Relaxed structures from a DFT study of interstitial H near the interface of HfO2/SiO2 on Si0.5Ge0.5(001) strained to Si

They can include metastable forms and reference structures, such as a clean host or a free molecule. Learned potentials proposed many of the starting structures, and made any amorphous part.

A periodic cell (Ge40H5Hf33O130Si82, charge -1), relaxed in r2SCAN:
290
Lattice="10.8885 0 0 0 10.8885 0 1.0953 -0.3708 38.3968" pbc="T T T"
O 8.316 8.111 0.024
Si 9.464 9.258 0.149
Si 4.036 3.853 0.164
Si 4.039 9.416 0.222
Si 1.605 1.729 0.268
Si 1.971 7.042 0.251
Si 7.487 1.798 0.433
Si 9.123 3.601 0.431
Si 7.22 6.955 0.352
Si 0.206 8.1 1.45
Si 2.834 0.068 1.485
Si 5.646 2.741 1.54
Ge 5.605 8.21 1.533
Si 8.476 0.03 1.574
Si 3.026 5.475 1.581
Ge 0.081 2.786 1.672
Si 8.328 5.4 1.676
Si 4.254 1.361 2.896
Ge 1.552 9.5 2.898
Ge 7.018 9.586 2.949
Ge 1.54 4.196 2.983
Ge 4.305 6.842 3.034
Si 9.776 6.772 2.953
Ge 9.756 1.308 3.107
Ge 6.937 4.083 3.055
Si 5.585 0.015 4.341
Si 2.91 2.725 4.277
Si 8.389 8.153 4.302
Si 8.358 2.724 4.414
Si 0.21 5.516 4.444
Si 2.886 8.176 4.391
Ge 5.636 5.481 4.477
Ge 0.259 10.828 4.455
Ge 4.222 4.037 5.743
Ge 7.006 1.323 5.763
Ge 1.613 1.412 5.805
Si 9.718 4.105 5.769
Ge 7.055 6.869 5.83
Si 4.257 9.547 5.756
Ge 9.709 9.459 5.799
Ge 1.711 6.7 5.877
Si 2.951 0.015 7.19
Si 8.381 -0.008 7.167
Ge 5.638 2.714 7.171
Si 11.025 2.729 7.171
Si 8.397 5.447 7.196
Ge 0.244 8.104 7.189
Si 5.613 8.227 7.181
Si 3.144 5.258 7.445
H 4.099 4.313 8.405
Ge 4.257 1.393 8.621
Si 9.687 1.362 8.566
Ge 1.458 4.091 8.604
Ge 6.989 4.12 8.592
Ge 9.688 6.833 8.637
Si 4.294 6.906 8.62
Ge 1.546 9.57 8.595
Ge 7.02 9.554 8.585
Ge 5.665 0.038 10.028
Si 11.004 0.001 9.968
Si 8.339 2.713 9.962
Si 2.933 2.833 9.969
Si 5.584 5.472 9.976
Si 2.937 8.226 9.985
Si 8.348 8.209 10.035
Ge 11.037 5.461 10.066
Ge 1.572 1.376 11.236
Si 4.291 4.133 11.432
Ge 9.616 4.069 11.422
Ge 6.978 6.794 11.389
Ge 1.591 6.865 11.415
Ge 4.305 9.536 11.427
Si 9.683 9.555 11.44
Ge 7.031 1.404 11.491
Si 2.926 0.096 12.662
Ge 11.056 2.64 12.699
Si 2.975 5.521 12.815
Si 8.309 5.477 12.83
Si 11.058 8.2 12.799
Si 8.337 -0.034 12.911
Si 5.615 2.765 12.868
Ge 5.681 8.173 12.905
Ge 1.549 4.085 14.013
Ge 1.617 9.615 14.049
Si 4.248 1.33 14.16
Si 9.702 6.832 14.171
Ge 9.747 1.302 14.257
Ge 6.964 4.133 14.312
Ge 4.209 6.889 14.374
Ge 7.03 9.537 14.473
Si 2.64 2.523 15.368
Si 10.903 5.231 15.354
Si 0.549 0.206 15.518
Si 8.704 2.998 15.489
Si 3.271 8.799 15.533
Si 5.055 10.452 15.521
Si 5.847 5.783 15.648
Si 8.257 7.846 15.762
O 1.571 1.415 15.936
O 9.817 4.123 15.971
O 7.054 6.793 16.094
H 0.767 5.868 16.458
O 3.102 3.313 16.723
O 8.162 2.238 16.836
H 5.292 0.039 16.917
O 11.216 10.291 16.942
O 2.506 8.689 17.021
O 5.141 5.418 17.075
O 8.948 8.075 17.255
Si 1.302 9.378 17.878
Si 7.881 2.732 18.343
Si 2.618 3.375 18.262
O 6.493 3.562 18.3
O 10.054 5.912 18.339
O 1.094 3.974 18.386
Si 5.324 4.662 18.473
Si 9.813 7.506 18.509
O 11.247 8.25 18.56
O 9.257 3.468 18.838
O 2.702 1.894 18.888
O 3.836 4.21 18.971
Si 10.535 4.49 18.966
O 1.982 10.252 19.065
O 7.499 1.492 19.287
O 5.938 5.604 19.646
Si 2.094 0.77 19.855
O 9.028 7.755 19.948
O 0.596 1.301 20.228
O 6.699 10.079 20.316
O 10.769 4.73 20.544
Si 7.565 0.555 20.582
O 9.158 0.262 20.79
Si 6.412 5.197 21.14
O 2.963 0.607 21.208
Si 10.422 1.046 21.39
O 7.861 4.543 21.403
Si 9.228 8 21.54
Hf 6.032 8.804 21.637
O 5.318 4.157 21.779
O 6.413 6.667 21.853
O 10.398 8.958 21.916
O 7.1 1.228 21.97
O 3.289 5.767 21.994
Hf 9.753 4.476 22.144
O 10.061 2.427 22.239
O 4.179 8.241 22.215
O 9.354 6.588 22.398
O 7.89 8.578 22.379
O 2.876 3.156 22.506
Si 3.92 4.373 22.525
O 1.581 7.702 22.481
O 11.08 0.29 22.668
Si 3.046 7.193 22.699
O 5.43 10.282 22.903
Hf 3.175 1.044 23.118
O 11.323 4.824 23.473
Hf 0.723 9.242 23.451
O 2.616 9.963 23.616
Hf 7.618 6.645 23.659
Hf 6.609 0.86 23.858
O 4.932 1.966 23.91
O 1.619 1.821 24.068
O 6.503 5.017 24.147
O 3.871 4.611 24.183
Hf 10.465 1.547 24.289
O 8.438 1.988 24.334
O 8.892 4.876 24.279
O 3.38 7.216 24.375
O 5.915 7.625 24.372
Hf 1.875 3.836 24.501
Hf 4.472 9.202 24.451
O 11.495 7.836 24.988
Hf 10.462 6.04 25.061
O 8.765 7.463 25.114
O 10.664 10.606 25.061
O 6.252 10.157 25.218
Hf 7.535 3.615 25.337
Hf 5.074 5.933 25.311
O 3.748 0.344 25.385
O 11.028 3.083 25.587
O 1.412 5.488 25.794
O 6.611 1.68 25.871
Hf 4.574 2.205 26.048
O 2.749 3.017 26.226
O 5.62 4.019 26.256
Hf 2.19 7.325 26.337
O 3.749 8.78 26.356
O 6.734 6.278 26.648
O 3.793 6.031 26.833
O 8.633 9.776 26.849
O 9.823 6.002 26.935
Hf 6.848 -0.238 27.083
Hf 8.331 7.593 27.11
Hf 10.553 10.423 27.116
O 1.487 0.779 27.169
O 8.03 3.764 27.229
O 1.313 9.125 27.195
Hf 3.051 10.479 27.232
O 9.955 1.457 27.356
Hf 0.972 2.719 27.485
O 4.726 0.892 27.676
O 6.524 8.822 27.88
Hf 6.543 4.92 28.216
O 10.004 7.953 28.345
O 1.981 6.912 28.396
O 7.3 1.14 28.514
O 10.423 3.919 28.523
O 2.273 3.798 28.641
Hf 8.91 2.501 28.703
O 4.938 3.672 28.775
Hf 3.412 5.477 28.819
O 8.055 6.179 28.871
Hf 9.987 5.859 29.079
O 5.259 6.392 29.17
O 2.801 9.73 29.194
O 10.652 10.34 29.198
Hf 0.865 8.516 29.307
Hf 5.632 1.887 29.532
O 0.958 1.872 29.663
O 7.333 3.476 29.726
Hf 5.796 8.332 29.713
O 5.448 10.493 29.985
O 3.761 1.513 30.212
O 11.103 6.938 30.433
Hf 2.389 2.974 30.523
O 9.314 1.888 30.593
O 2.941 5.115 30.702
O 7.412 8.202 30.688
Hf 3.645 10.37 30.846
Hf 10.933 0.494 30.91
O 9.568 4.675 31.051
O 4.433 8.474 31.205
O 0.941 9.364 31.213
O 5.877 2.518 31.558
Hf 7.96 3.251 31.722
O 1.977 0.86 31.916
O 1.082 3.692 31.966
Si 10.604 4.506 32.273
Si 7.74 8.401 32.259
O 3.527 3.381 32.391
O 7.102 4.935 32.392
O 9.201 7.838 32.517
Hf 11.193 7.873 32.478
O 9.908 0.098 32.594
O 2.421 7.215 32.579
O 7.493 9.95 32.623
Si 4.86 2.605 32.838
Hf 2.541 5.186 32.786
O 7.826 1.701 32.931
O 11.262 5.814 32.94
O 3.239 9.839 33.012
O 6.527 7.592 33.074
Si 8.433 0.246 33.24
O 4.292 1.113 33.185
Si 2.777 0.478 33.309
O 4.751 5.946 33.256
Hf 4.081 7.952 33.288
O 9.779 3.582 33.36
Si 6.402 5.938 33.414
O 5.465 3.323 34.168
O 11.21 8.73 34.258
O 1.948 0.776 34.621
O 2.469 5.199 34.739
O 7.209 5.839 34.824
O 8.282 0.067 34.858
Si 10.003 3.431 35.033
O 3.44 7.61 35.133
O 11.529 2.875 35.359
O 8.798 2.511 35.549
O 9.669 4.918 35.55
O 3.506 2.542 35.622
O 9.278 7.468 35.553
Si 5.133 2.8 35.703
Si 10.774 8.142 35.696
O 6.212 1.563 35.817
Si 1.978 1.952 35.755
Si 8.516 6.055 35.787
Si 2.463 6.447 35.77
Si 7.825 1.241 35.875
O 11.84 6.972 36.023
O 5.468 3.797 36.944
O 10.844 9.21 36.94
O 1.891 1.25 37.204
O 2.876 5.876 37.227
O 7.916 5.95 37.285
O 8.164 0.782 37.368
H 5.737 9.591 37.37
H 10.68 3.627 37.481
O 4.02 7.921 38.186
O 3.949 2.365 38.366

A periodic cell (Ge40H5Hf33O130Si82, net moment 1 μB), relaxed in r2SCAN:
290
Lattice="10.8885 0 0 0 10.8885 0 1.0953 -0.3708 38.3968" pbc="T T T"
O 8.291 8.141 0.037
Si 4.02 3.884 0.147
Si 9.446 9.284 0.127
Si 1.955 7.069 0.235
Si 4.019 9.454 0.218
Si 1.584 1.757 0.259
Si 7.19 6.984 0.329
Si 7.473 1.821 0.419
Si 9.108 3.63 0.426
Si 0.186 8.124 1.427
Si 2.818 0.112 1.483
Si 5.635 2.78 1.522
Ge 5.586 8.243 1.521
Si 8.467 0.058 1.563
Si 3.011 5.504 1.571
Ge 0.06 2.808 1.669
Si 8.282 5.425 1.658
Si 4.238 1.421 2.881
Si 9.726 6.808 2.907
Ge 1.525 9.534 2.873
Ge 6.999 9.623 2.932
Ge 1.532 4.215 2.971
Ge 4.304 6.856 3.02
Ge 9.739 1.331 3.107
Ge 6.919 4.103 3.059
Si 5.569 0.074 4.304
Si 2.903 2.766 4.297
Si 2.907 8.241 4.34
Si 8.368 8.187 4.283
Si 8.346 2.747 4.419
Si 11.007 5.504 4.372
Ge 0.247 -0.035 4.451
Ge 5.625 5.502 4.489
Ge 1.512 6.862 5.705
Si 4.263 9.607 5.724
Ge 1.608 1.428 5.802
Ge 6.963 1.372 5.76
Ge 4.183 4.107 5.794
Si 9.709 4.11 5.794
Ge 7.062 6.886 5.819
Ge 9.659 9.515 5.786
Si 2.825 5.513 7.123
Si 5.623 8.287 7.111
Si 2.946 0.03 7.185
Si 8.346 0.037 7.175
Ge 5.601 2.748 7.193
Si 11.058 2.747 7.192
Si 8.387 5.464 7.207
Ge 11.062 8.176 7.207
Si 4.036 7.091 8.303
Ge 4.269 1.376 8.636
Si 9.709 1.361 8.576
Ge 1.567 4.12 8.584
Ge 7.051 4.06 8.604
Ge 7.024 9.547 8.59
Ge 1.542 9.591 8.598
Ge 9.707 6.807 8.652
H 4.893 6.086 9.325
Ge 5.688 0.028 10.043
Si 10.993 -0.01 9.975
Si 8.377 2.674 9.991
Si 2.96 2.801 10.004
Si 2.91 8.227 9.97
Si 8.363 8.191 10.035
Ge 11.088 5.437 10.066
Si 5.836 5.194 10.266
Ge 1.566 1.355 11.249
Ge 9.648 4.057 11.428
Ge 1.622 6.838 11.423
Ge 4.321 9.505 11.409
Ge 7.057 1.373 11.518
Si 4.316 4.011 11.549
Ge 7.054 6.804 11.47
Si 9.697 9.524 11.457
Si 2.954 0.072 12.661
Ge 11.069 2.622 12.719
Si 3.001 5.49 12.83
Si 11.086 8.171 12.812
Si 8.353 -0.074 12.931
Si 8.369 5.453 12.882
Ge 5.674 8.155 12.924
Si 5.653 2.678 12.956
Ge 1.58 4.051 14.027
Ge 1.643 9.594 14.05
Si 4.271 1.257 14.215
Si 9.761 6.806 14.217
Ge 9.762 1.269 14.266
Ge 6.999 4.1 14.345
Ge 4.223 6.851 14.39
Ge 7.045 9.499 14.493
Si 2.659 2.485 15.39
Si 10.954 5.196 15.393
Si 0.561 0.172 15.527
Si 8.738 2.961 15.521
Si 3.274 8.752 15.553
Si 5.068 10.381 15.567
Si 5.864 5.752 15.666
Si 8.284 7.815 15.782
O 1.572 1.388 15.939
O 9.859 4.083 15.979
O 7.079 6.758 16.086
H 0.834 5.811 16.496
O 3.106 3.291 16.732
O 8.204 2.19 16.857
O 11.221 10.249 16.936
H 5.311 -0.037 16.961
O 2.496 8.643 17.023
O 5.133 5.418 17.081
O 8.956 8.057 17.269
Si 1.304 9.347 17.893
O 6.517 3.566 18.233
Si 2.627 3.352 18.279
O 10.064 5.888 18.328
Si 7.891 2.717 18.354
O 1.105 3.955 18.399
Si 5.338 4.644 18.474
Si 9.816 7.478 18.529
O 11.25 8.225 18.575
O 9.267 3.45 18.845
O 2.711 1.867 18.888
O 3.856 4.181 18.972
Si 10.545 4.474 18.983
O 1.993 10.234 19.057
O 7.462 1.504 19.307
O 5.958 5.576 19.643
Si 2.101 0.748 19.865
O 9.023 7.725 19.953
O 0.602 1.28 20.226
O 6.696 10.069 20.314
Si 7.561 0.543 20.588
O 10.773 4.73 20.552
O 9.16 0.261 20.758
Si 6.416 5.186 21.149
O 2.968 0.584 21.213
Si 10.418 1.035 21.384
O 7.863 4.53 21.406
Si 9.227 7.988 21.547
Hf 6.028 8.801 21.648
O 5.317 4.149 21.78
O 6.415 6.661 21.848
O 10.401 8.95 21.897
O 7.112 1.205 21.983
O 3.287 5.756 21.993
O 10.058 2.418 22.229
Hf 9.751 4.466 22.156
O 4.175 8.232 22.205
O 9.353 6.58 22.405
O 7.891 8.572 22.381
O 2.878 3.143 22.503
Si 3.918 4.363 22.528
O 1.578 7.692 22.477
O 11.063 0.277 22.666
Si 3.043 7.184 22.696
O 5.419 10.279 22.907
Hf 3.177 1.035 23.126
Hf 0.718 9.231 23.446
O 11.321 4.817 23.474
O 2.608 9.953 23.616
Hf 7.615 6.642 23.664
Hf 6.606 0.851 23.869
O 4.933 1.963 23.914
O 1.613 1.812 24.063
O 6.499 5.014 24.146
O 3.867 4.602 24.184
Hf 10.459 1.538 24.288
O 8.434 1.985 24.335
O 8.889 4.868 24.278
O 3.376 7.209 24.372
O 5.909 7.623 24.365
Hf 1.871 3.828 24.502
Hf 4.464 9.195 24.454
O 11.49 7.828 24.984
Hf 10.458 6.034 25.063
O 8.762 7.459 25.115
O 10.658 10.599 25.06
O 6.243 10.15 25.223
Hf 7.531 3.611 25.338
Hf 5.068 5.929 25.31
O 3.74 0.342 25.378
O 11.024 3.076 25.584
O 1.408 5.481 25.795
O 6.608 1.674 25.877
Hf 4.57 2.205 26.049
O 2.742 3.01 26.227
O 5.615 4.016 26.255
Hf 2.183 7.32 26.336
O 3.741 8.776 26.355
O 6.727 6.276 26.646
O 3.787 6.028 26.833
O 8.624 9.773 26.85
O 9.816 5.998 26.935
Hf 6.84 -0.242 27.088
Hf 8.323 7.591 27.11
Hf 10.544 10.421 27.114
O 1.477 0.777 27.17
O 8.023 3.762 27.23
O 1.304 9.122 27.191
Hf 3.042 10.478 27.226
O 9.946 1.454 27.355
Hf 0.962 2.717 27.483
O 4.715 0.89 27.675
O 6.517 8.816 27.88
Hf 6.535 4.919 28.215
O 9.998 7.95 28.343
O 1.97 6.907 28.395
O 7.29 1.136 28.519
O 10.414 3.916 28.526
O 2.264 3.794 28.642
Hf 8.901 2.498 28.7
O 4.928 3.67 28.773
Hf 3.403 5.473 28.816
O 8.047 6.177 28.871
Hf 9.979 5.857 29.075
O 5.249 6.389 29.171
O 2.792 9.726 29.188
O 10.642 10.338 29.197
Hf 0.858 8.515 29.301
Hf 5.621 1.885 29.528
O 0.946 1.87 29.666
O 7.322 3.474 29.724
Hf 5.787 8.329 29.71
O 5.433 10.488 29.981
O 3.751 1.512 30.216
O 11.092 6.941 30.436
Hf 2.377 2.972 30.522
O 9.301 1.887 30.595
O 2.928 5.117 30.702
O 7.405 8.209 30.686
Hf 3.629 10.367 30.839
Hf 10.92 0.494 30.907
O 9.557 4.675 31.053
O 4.421 8.473 31.205
O 0.94 9.366 31.209
O 5.869 2.513 31.558
Hf 7.949 3.25 31.714
O 1.967 0.864 31.919
O 1.073 3.694 31.969
Si 10.595 4.51 32.272
Si 7.73 8.409 32.256
O 3.517 3.384 32.392
O 7.09 4.936 32.386
O 9.19 7.846 32.523
Hf 11.182 7.874 32.464
O 9.898 0.098 32.597
O 2.41 7.218 32.579
O 7.48 9.956 32.628
Si 4.85 2.607 32.833
Hf 2.531 5.19 32.779
O 7.821 1.71 32.943
O 11.252 5.818 32.942
O 3.232 9.844 33.014
O 6.515 7.596 33.069
Si 8.424 0.251 33.238
O 4.282 1.123 33.203
Si 2.768 0.482 33.307
O 4.74 5.948 33.255
Hf 4.073 7.958 33.275
O 9.771 3.589 33.366
Si 6.39 5.943 33.402
O 5.456 3.331 34.164
O 11.212 8.731 34.251
O 1.939 0.784 34.623
O 2.455 5.205 34.74
O 7.201 5.844 34.814
O 8.271 0.073 34.862
Si 9.992 3.441 35.03
O 3.434 7.622 35.133
O 11.517 2.887 35.372
O 8.793 2.521 35.564
O 3.495 2.553 35.637
O 9.658 4.925 35.563
O 9.273 7.477 35.556
Si 1.966 1.964 35.746
Si 5.122 2.812 35.692
Si 10.771 8.149 35.683
O 6.202 1.58 35.83
Si 8.505 6.065 35.771
Si 2.457 6.46 35.758
Si 7.814 1.252 35.868
O 11.838 6.988 36.044
O 5.45 3.816 36.937
O 10.826 9.228 36.928
O 1.875 1.268 37.206
O 2.88 5.894 37.224
O 7.891 5.977 37.272
O 8.149 0.792 37.369
H 5.719 9.631 37.371
H 10.683 3.671 37.49
O 3.992 7.965 38.199
O 3.928 2.399 38.388

A periodic cell (Ge40H5Hf33O130Si82, net moment 1 μB), relaxed in r2SCAN:
290
Lattice="10.8885 0 0 0 10.8885 0 1.0953 -0.3708 38.3968" pbc="T T T"
O 2.846 2.745 0.004
O 8.335 8.105 0.052
Si 9.485 9.253 0.133
Si 4.049 3.84 0.159
Si 2.03 7.052 0.216
Si 4.074 9.44 0.23
Si 1.603 1.726 0.27
Si 7.231 6.952 0.342
Si 7.502 1.774 0.411
Si 9.129 3.593 0.427
Si 0.257 8.092 1.394
Si 2.841 0.076 1.497
Si 5.655 2.702 1.516
Ge 5.628 8.217 1.533
Si 8.5 0.025 1.569
Si 3.055 5.481 1.575
Ge 0.083 2.784 1.68
Si 8.322 5.389 1.67
Si 4.264 1.362 2.914
Si 9.827 6.768 2.874
Ge 1.544 9.502 2.885
Ge 7.035 9.588 2.946
Ge 6.931 4.045 3.03
Ge 1.575 4.186 2.974
Ge 4.334 6.845 3.033
Ge 9.762 1.306 3.113
Si 8.495 8.174 4.208
Si 2.93 2.738 4.31
Si 5.592 0.005 4.353
Si 8.358 2.719 4.417
Si 0.182 5.474 4.401
Si 2.921 8.212 4.362
Ge 5.632 5.432 4.459
Ge 0.268 10.834 4.462
Ge 7.354 6.632 5.572
Ge 1.617 1.417 5.819
Ge 6.972 1.355 5.766
Ge 4.191 4.089 5.82
Si 9.747 4.062 5.785
Ge 1.562 6.841 5.764
Ge 9.678 9.497 5.8
Si 4.214 9.592 5.78
H 6.39 7.591 6.563
Si 2.933 0.035 7.215
Si 8.334 0.015 7.177
Ge 5.61 2.731 7.2
Si 11.055 2.716 7.19
Si 8.461 5.384 7.22
Si 2.882 5.5 7.206
Ge 11.072 8.165 7.225
Si 5.337 8.424 7.452
Si 9.671 1.367 8.575
Ge 1.527 4.119 8.584
Ge 6.977 4.126 8.609
Ge 1.549 9.573 8.623
Ge 4.25 1.395 8.655
Si 4.178 6.811 8.665
Ge 9.684 6.824 8.659
Ge 6.997 9.608 8.654
Si 10.974 -0.004 9.978
Si 8.323 2.713 9.982
Si 2.922 2.827 10.008
Si 5.575 5.466 10.011
Si 2.887 8.189 10.034
Si 8.329 8.209 10.047
Ge 5.656 0.079 10.098
Ge 11.062 5.456 10.076
Ge 1.524 1.384 11.248
Ge 9.604 4.082 11.421
Ge 6.947 6.822 11.409
Ge 4.278 9.533 11.434
Ge 7.019 1.44 11.545
Si 4.272 4.137 11.468
Ge 1.539 6.878 11.477
Si 9.653 9.56 11.461
Si 2.898 0.103 12.663
Ge 11.027 2.655 12.719
Si 2.945 5.531 12.841
Si 8.279 5.479 12.833
Si 11.007 8.211 12.841
Si 8.313 -0.026 12.935
Si 5.595 2.784 12.912
Ge 5.647 8.189 12.931
Ge 1.527 4.089 14.035
Ge 1.588 9.629 14.058
Si 4.218 1.332 14.172
Si 9.655 6.835 14.193
Ge 9.727 1.305 14.275
Ge 6.943 4.151 14.344
Ge 4.182 6.893 14.394
Ge 7.009 9.544 14.496
Si 2.616 2.526 15.39
Si 10.875 5.239 15.367
Si 0.523 0.21 15.541
Si 8.682 2.996 15.511
Si 3.241 8.806 15.542
Si 5.027 10.457 15.532
Si 5.815 5.795 15.679
Si 8.228 7.851 15.792
O 1.544 1.419 15.948
O 9.796 4.123 15.973
O 7.009 6.818 16.117
H 0.743 5.89 16.459
O 3.087 3.318 16.732
O 8.148 2.225 16.846
H 5.264 0.049 16.925
O 2.475 8.69 17.018
O 11.189 10.287 16.952
O 5.099 5.427 17.092
O 8.932 8.078 17.268
Si 1.279 9.377 17.895
Si 2.601 3.373 18.277
O 6.477 3.571 18.264
O 10.038 5.908 18.333
Si 7.859 2.733 18.354
O 1.076 3.972 18.381
Si 5.306 4.661 18.487
Si 9.795 7.498 18.526
O 11.23 8.244 18.566
O 9.239 3.467 18.834
O 2.689 1.886 18.883
O 3.82 4.204 18.984
Si 10.518 4.488 18.975
O 1.97 10.252 19.066
O 7.457 1.505 19.3
O 5.934 5.597 19.65
Si 2.087 0.769 19.867
O 9.007 7.745 19.954
O 0.592 1.304 20.233
O 6.691 10.075 20.314
O 10.758 4.732 20.545
Si 7.554 0.551 20.585
O 9.153 0.269 20.76
Si 6.41 5.196 21.148
O 2.963 0.601 21.209
Si 10.409 1.045 21.388
O 7.858 4.538 21.397
Si 9.22 7.998 21.548
Hf 6.027 8.806 21.646
O 5.316 4.154 21.779
O 6.415 6.668 21.852
O 10.4 8.953 21.897
O 7.104 1.215 21.98
O 3.286 5.761 21.991
O 10.05 2.425 22.236
Hf 9.745 4.473 22.154
O 4.175 8.236 22.208
O 9.347 6.587 22.401
O 7.888 8.583 22.386
O 2.877 3.149 22.505
Si 3.918 4.369 22.527
O 1.577 7.696 22.476
O 11.056 0.282 22.667
Si 3.042 7.188 22.696
O 5.416 10.285 22.906
Hf 3.178 1.038 23.124
Hf 0.717 9.235 23.446
O 11.32 4.82 23.471
O 2.607 9.959 23.613
Hf 7.614 6.646 23.667
Hf 6.606 0.854 23.868
O 4.933 1.967 23.916
O 1.613 1.813 24.06
O 6.5 5.016 24.144
O 3.867 4.608 24.183
Hf 10.459 1.54 24.291
O 8.434 1.985 24.336
O 8.889 4.871 24.276
O 3.375 7.213 24.372
O 5.909 7.624 24.37
Hf 1.872 3.829 24.499
Hf 4.464 9.198 24.453
O 11.493 7.83 24.983
Hf 10.461 6.034 25.061
O 8.766 7.46 25.117
O 10.662 10.599 25.06
O 6.249 10.15 25.219
Hf 7.532 3.612 25.337
Hf 5.07 5.929 25.309
O 3.745 0.338 25.38
O 11.027 3.078 25.584
O 1.411 5.482 25.792
O 6.61 1.673 25.877
Hf 4.573 2.202 26.052
O 2.745 3.01 26.223
O 5.618 4.015 26.254
Hf 2.186 7.319 26.333
O 3.746 8.774 26.356
O 6.735 6.27 26.645
O 3.79 6.027 26.832
O 9.822 5.994 26.935
O 8.631 9.771 26.85
Hf 6.845 -0.246 27.085
Hf 8.329 7.587 27.111
Hf 10.55 10.418 27.113
O 1.484 0.774 27.169
O 8.028 3.756 27.228
O 1.31 9.118 27.192
Hf 3.048 10.474 27.228
O 9.954 1.451 27.353
Hf 0.969 2.714 27.481
O 4.722 0.884 27.677
O 6.525 8.809 27.877
Hf 6.541 4.912 28.213
O 10.003 7.944 28.346
O 1.974 6.902 28.394
O 7.299 1.13 28.516
O 10.421 3.911 28.525
O 2.273 3.79 28.64
Hf 8.908 2.493 28.699
O 4.937 3.659 28.77
Hf 3.408 5.47 28.813
O 8.053 6.169 28.871
Hf 9.986 5.852 29.075
O 5.256 6.381 29.167
O 2.799 9.719 29.188
O 10.651 10.333 29.197
Hf 0.864 8.509 29.301
Hf 5.632 1.877 29.528
O 0.96 1.864 29.665
O 7.331 3.467 29.725
Hf 5.799 8.32 29.708
O 5.444 10.477 29.978
O 3.763 1.502 30.218
O 11.1 6.933 30.437
Hf 2.392 2.965 30.52
O 9.313 1.879 30.593
O 2.944 5.107 30.701
O 7.415 8.189 30.686
Hf 3.641 10.357 30.838
Hf 10.934 0.488 30.905
O 9.568 4.664 31.057
O 4.434 8.461 31.202
O 0.95 9.357 31.209
O 5.882 2.504 31.56
Hf 7.961 3.241 31.715
O 1.979 0.854 31.921
O 1.088 3.686 31.966
Si 10.608 4.498 32.274
Si 7.742 8.397 32.254
O 3.533 3.374 32.393
O 7.109 4.924 32.397
O 9.204 7.84 32.525
Hf 11.196 7.863 32.463
O 9.912 0.086 32.592
O 2.425 7.207 32.575
O 7.49 9.948 32.613
Si 4.864 2.596 32.836
Hf 2.544 5.179 32.776
O 7.836 1.699 32.942
O 11.265 5.807 32.942
O 3.246 9.832 33.011
O 6.532 7.587 33.075
Si 8.436 0.238 33.23
O 4.295 1.111 33.204
Si 2.782 0.469 33.308
O 4.758 5.937 33.259
Hf 4.089 7.946 33.271
O 9.793 3.572 33.37
Si 6.407 5.933 33.411
O 5.471 3.311 34.171
O 11.233 8.708 34.257
O 1.957 0.764 34.628
O 2.47 5.19 34.737
O 7.217 5.834 34.825
O 8.287 0.048 34.851
Si 10.014 3.419 35.033
O 3.449 7.611 35.127
O 11.539 2.866 35.379
O 3.517 2.528 35.648
O 8.816 2.494 35.564
O 9.675 4.901 35.569
O 9.296 7.454 35.565
Si 5.144 2.785 35.698
Si 10.793 8.126 35.689
O 6.226 1.554 35.831
Si 1.987 1.941 35.755
Si 8.525 6.044 35.78
Si 2.481 6.444 35.754
Si 7.839 1.224 35.863
O 11.863 6.969 36.057
O 10.847 9.207 36.933
O 5.478 3.78 36.95
O 1.896 1.24 37.214
O 2.929 5.874 37.211
O 7.92 5.952 37.285
O 8.186 0.748 37.358
H 5.793 9.644 37.405
H 10.708 3.638 37.494
O 4.084 7.931 38.169
